Relaxed point defects in Zr3N2 (R-3c)

Each is one defect in a periodic cell, named by the atoms that it adds and removes. Nearby atoms may have rearranged, and its site needn't be the most stable one. Unless it was free, the lattice is the bulk crystal's, which may come from another functional.

Ag in place of one N atom (AgN23Zr36), relaxed in r2SCAN:
60
Lattice="2.8232 8.1498 -5.2374 8.4696 1.63 5.2374 8.4696 -1.63 -5.2374" pbc="T T T"
Ag 11.283 6.527 -8.301
Zr 10.33 1.623 -6.586
Zr 7.479 6.498 -6.553
Zr 7.564 3.22 -6.542
Zr 10.389 4.796 -6.406
Zr 13.242 6.59 -6.404
N 8.472 4.91 -5.316
N 14.121 4.863 -5.317
N 8.451 1.671 -5.166
N 5.725 6.515 -5.166
N 11.291 6.528 -5.167
N 16.912 6.466 -5.157
Zr 9.665 0.311 -4.029
Zr 3.932 6.159 -4.03
Zr 17.478 8.199 -4.028
Zr 6.586 1.561 -3.889
Zr 12.274 1.674 -3.914
Zr 3.782 3.224 -3.923
Zr 9.426 3.338 -3.926
Zr 15.043 3.311 -3.921
Zr 6.676 4.845 -3.936
Zr 12.287 4.911 -3.919
Zr 9.404 6.483 -3.908
Zr 14.987 6.487 -3.928
Zr 6.572 8.194 -3.893
Zr 12.182 8.188 -3.898
N 5.692 3.218 -2.707
N 11.308 3.296 -2.694
N 16.944 3.27 -2.699
N 8.466 8.154 -2.688
N 14.074 8.153 -2.678
N 5.591 0.013 -2.507
N 11.321 0.047 -2.528
N 2.857 4.843 -2.533
N 8.478 4.885 -2.53
N 14.134 4.886 -2.537
Zr 1.895 -0.055 -1.287
Zr 13.183 -0.021 -1.339
Zr 4.73 1.69 -1.298
Zr 10.359 1.701 -1.317
Zr 16.024 1.675 -1.288
Zr 7.492 3.269 -1.295
Zr 13.129 3.261 -1.312
Zr 4.773 4.857 -1.328
Zr 10.378 4.858 -1.303
Zr 13.217 6.522 -1.339
Zr 7.55 6.556 -1.307
Zr 10.294 8.161 -1.284
Zr 7.436 0.037 -1.148
N 2.905 1.642 -0.087
N 8.483 1.65 -0.054
N 14.063 1.684 -0.087
N 11.274 6.459 -0.091
N 5.665 3.282 0.08
N 11.27 3.259 0.068
Zr 6.633 1.633 1.334
Zr 12.188 1.645 1.331
Zr 9.367 3.216 1.328
Zr 9.47 6.53 1.34
N 8.456 1.636 2.739
